Relaxed crystal structures

LaRhSn2 (Cmcm), relaxed in r2SCAN:
{"group": "Cmcm", "cell": {"a": 4.666, "b": 17.207, "c": 9.701}, "sites": [["La", "4a", 0, 0, 0], ["La", "4c", 0, 0.2045, 0.25], ["Rh", "8f", 0, 0.353, 0.5035], ["Sn", "4c", 0, 0.4086, 0.25], ["Sn", "4c", 0, 0.5736, 0.25], ["Sn", "8f", 0, 0.1977, 0.589]]}

ScCoSi2 (Pnma), relaxed in r2SCAN:
{"group": "Pnma", "cell": {"a": 6.071, "b": 3.927, "c": 9.276}, "sites": [["Sc", "4c", 0.265, 0.25, 0.3253], ["Si", "4c", 0.2503, 0.25, 0.0337], ["Co", "4c", 0.9207, 0.25, 0.9017], ["Si", "4c", 0.5522, 0.25, 0.8408]]}
